Relaxed structures: MgLa2N2

In MgLa2N2, one Mg atom in 5 was replaced by Mn, Fe or Cd. All runs used one cell of 25 atoms, in which the atoms and the lattice relaxed.

MgLa2N2 (I4/mmm), relaxed in HSE06:
{"group": "I4/mmm", "cell": {"a": 3.74, "c": 13.847}, "sites": [["La", "4e", 0, 0, 0.3404], ["Mg", "2a", 0, 0, 0], ["N", "4e", 0, 0, 0.162]]}

MgLa2N2 (I4/mmm), relaxed in HISS:
{"group": "I4/mmm", "cell": {"a": 3.727, "c": 13.952}, "sites": [["La", "4e", 0, 0, 0.3405], ["Mg", "2a", 0, 0, 0], ["N", "4e", 0, 0, 0.1616]]}

Mn substituting for Mg in MgLa2N2 (I4/mmm), 1 in 5, spin-polarized, relaxed in r2SCAN:
{"group": "I4/m", "cell": {"a": 8.455, "c": 13.405}, "sites": [["La", "4e", 0, 0, 0.3378], ["La", "16i", 0.0991, 0.699, 0.1562], ["Mg", "8h", 0.0969, 0.7138, 0.5], ["Mn", "2a", 0, 0, 0], ["N", "4e", 0, 0, 0.147], ["N", "16i", 0.0993, 0.7005, 0.3367]]}

Mn substituting for Mg in MgLa2N2 (I4/mmm), 1 in 5, spin-polarized, relaxed in PBEsol:
{"group": "I4/m", "cell": {"a": 8.37, "c": 13.196}, "sites": [["La", "4e", 0, 0, 0.3359], ["La", "16i", 0.0987, 0.699, 0.1553], ["Mg", "8h", 0.0965, 0.7162, 0.5], ["Mn", "2a", 0, 0, 0], ["N", "4e", 0, 0, 0.1448], ["N", "16i", 0.0993, 0.6996, 0.336]]}

Mn substituting for Mg in MgLa2N2 (I4/mmm), 1 in 5, spin-polarized, relaxed in HSE06:
{"group": "I4/m", "cell": {"a": 8.406, "c": 13.517}, "sites": [["La", "4e", 0, 0, 0.3382], ["La", "16i", 0.0998, 0.6982, 0.1577], ["Mg", "8h", 0.0954, 0.715, 0.5], ["Mn", "2a", 0, 0, 0], ["N", "4e", 0, 0, 0.1472], ["N", "16i", 0.1006, 0.6996, 0.337]]}

Mn substituting for Mg in MgLa2N2 (I4/mmm), 1 in 5, spin-polarized, relaxed in HISS (doubtful):
{"group": "I4/m", "cell": {"a": 8.39, "c": 13.579}, "sites": [["La", "4e", 0, 0, 0.339], ["La", "16i", 0.1, 0.6984, 0.1579], ["Mg", "8h", 0.0956, 0.7138, 0.5], ["Mn", "2a", 0, 0, 0], ["N", "4e", 0, 0, 0.1477], ["N", "16i", 0.1009, 0.6997, 0.3377]]}

Fe substituting for Mg in MgLa2N2 (I4/mmm), 1 in 5, spin-polarized, relaxed in r2SCAN:
{"group": "I4/m", "cell": {"a": 8.457, "c": 13.334}, "sites": [["Fe", "2a", 0, 0, 0], ["La", "4e", 0, 0, 0.3385], ["La", "16i", 0.0991, 0.6984, 0.1557], ["Mg", "8h", 0.0926, 0.7183, 0.5], ["N", "4e", 0, 0, 0.1417], ["N", "16i", 0.1009, 0.699, 0.3365]]}

Fe substituting for Mg in MgLa2N2 (I4/mmm), 1 in 5, spin-polarized, relaxed in PBEsol:
{"group": "I4/m", "cell": {"a": 8.372, "c": 13.091}, "sites": [["Fe", "2a", 0, 0, 0], ["La", "4e", 0, 0, 0.3358], ["La", "16i", 0.0982, 0.6992, 0.154], ["Mg", "8h", 0.0944, 0.7187, 0.5], ["N", "4e", 0, 0, 0.1416], ["N", "16i", 0.0997, 0.6996, 0.3359]]}

Fe substituting for Mg in MgLa2N2 (I4/mmm), 1 in 5, spin-polarized, relaxed in HSE06:
{"group": "I4/m", "cell": {"a": 8.42, "c": 13.374}, "sites": [["Fe", "2a", 0, 0, 0], ["La", "4e", 0, 0, 0.3392], ["La", "16i", 0.0992, 0.6986, 0.1568], ["Mg", "8h", 0.0921, 0.7194, 0.5], ["N", "4e", 0, 0, 0.143], ["N", "16i", 0.1021, 0.6983, 0.3367]]}

Fe substituting for Mg in MgLa2N2 (I4/mmm), 1 in 5, spin-polarized, relaxed in HISS:
{"group": "I4/m", "cell": {"a": 8.418, "c": 13.394}, "sites": [["Fe", "2a", 0, 0, 0], ["La", "4e", 0, 0, 0.3389], ["La", "16i", 0.0993, 0.6985, 0.1567], ["Mg", "8h", 0.0921, 0.7221, 0.5], ["N", "4e", 0, 0, 0.1437], ["N", "16i", 0.1027, 0.698, 0.3374]]}

Cd substituting for Mg in MgLa2N2 (I4/mmm), 1 in 5, relaxed in r2SCAN:
{"group": "I4/m", "cell": {"a": 8.382, "c": 13.904}, "sites": [["Cd", "2a", 0, 0, 0], ["La", "4e", 0, 0, 0.3462], ["La", "16i", 0.0994, 0.7025, 0.1605], ["Mg", "8h", 0.1062, 0.6857, 0.5], ["N", "4e", 0, 0, 0.1799], ["N", "16i", 0.1024, 0.6984, 0.3409]]}

Cd substituting for Mg in MgLa2N2 (I4/mmm), 1 in 5, relaxed in PBEsol:
{"group": "I4/m", "cell": {"a": 8.33, "c": 13.614}, "sites": [["Cd", "2a", 0, 0, 0], ["La", "4e", 0, 0, 0.3452], ["La", "16i", 0.0997, 0.7019, 0.1602], ["Mg", "8h", 0.105, 0.6879, 0.5], ["N", "4e", 0, 0, 0.1762], ["N", "16i", 0.1012, 0.6998, 0.3394]]}

Cd substituting for Mg in MgLa2N2 (I4/mmm), 1 in 5, relaxed in HSE06:
{"group": "I4/m", "cell": {"a": 8.339, "c": 13.954}, "sites": [["Cd", "2a", 0, 0, 0], ["La", "4e", 0, 0, 0.3453], ["La", "16i", 0.0996, 0.7023, 0.1607], ["Mg", "8h", 0.1072, 0.6845, 0.5], ["N", "4e", 0, 0, 0.1792], ["N", "16i", 0.1026, 0.699, 0.3405]]}
